Computed properties of Cu2AlBS4 (Aem2)

This crystal was built from Cu2AlBS4 (I-4; itself a constructed crystal) by rearranging the Al and Cu atoms into a pattern of space group Aem2.

VASP relaxed the cell in HSE06, with PBE PAW potentials (B, Al, S, Cu), a 520 eV cutoff, Gaussian smearing of 0.02 eV, 25% exact exchange screened at 0.2 1/Å, and energies, forces and stresses corrected to twice the k-points along each axis by r2SCAN's change. A copy was also relaxed with r2SCAN (VASP) and the machine-learned potential SevenNet-0.

Computing times, on virtual CPUs of a shared Intel Xeon server
Method | k-points | One run
HSE06 (VASP) | 2×2×2 | 6.4 min on 8 CPUs
r2SCAN (VASP) | 4×4×3 | 4.5 min on 4 CPUs
revTPSS (VASP) | 4×4×3 | 10 min on 2 CPUs
TASK (VASP) | 4×4×3 | 15 min on 1 CPU
DSH (VASP) | 2×2×2 | 4.1 min on 6 CPUs
SevenNet-0 | n/a | under 1 s on 1 CPU
One run is the wall time to compute the 16-atom cell from scratch, at fixed geometry with those k-points, plus any analysis of its bands, orbitals and charges, which differs between methods. One run of DSH (VASP) leaves out the run for its permittivity. Semilocal runs correct the energies, forces and stresses of HSE06 (VASP) for a coarse k-mesh, and a single run's time leaves them out.

The formation energy's elemental references include the S8 molecule. Optical values are for the mean permittivity over polarisations, from direct transitions, broadened by 0.1 eV or more, and lack excitons, local fields and phonons. They have a k-mesh of their own (6×6×4), which can leave them a few per cent off. For HSE06 they come from its own bands, often on a coarser mesh. The onset of absorption is not the band gap. In tests on known crystals, it was typically 23% too low in PBEsol and 8% too low in r2SCAN, but 9% too high with the hybrid HSE06. The HSE06 k-mesh is coarse, which can put its gap about 0.1 eV off.

data_Cu2AlBS4
_symmetry_space_group_name_H-M 'Aem2'
_symmetry_Int_Tables_number 39
_cell_length_a 7.296
_cell_length_b 7.3
_cell_length_c 9.88
_cell_angle_alpha 90
_cell_angle_beta 90
_cell_angle_gamma 90
loop_
_atom_site_label
_atom_site_fract_x
_atom_site_fract_y
_atom_site_fract_z
B1 0.2528 0.25 0.25
Al1 0 0 0.0094
Cu1 0.5 0 0.4929
S1 0.0251 0.25 0.3676
S2 0.4591 0.25 0.3604
S3 0.2498 0.033 0.1368
Cu2 0.7321 0.25 0.2461

Method | Band gap (eV) | Formation energy (eV/atom) | Volume per atom (Å³) | Onset of strong absorption (10 per μm), in eV
HSE06 | 2.05 | −0.658 | 16.44 | 3.60
r2SCAN | 1.29 | −0.666 | 16.23 | 2.71
SevenNet-0 | n/a | −0.542 | 16.46 | n/a

In HSE06 the gap is nearly direct in this ordered cell; the valence edge is mainly Cu d and S p.

At 0 K, SevenNet-0 finds no imaginary vibration in a supercell of 64 atoms. In HSE06 another ordering, of space group C2, lies 48 meV/atom lower.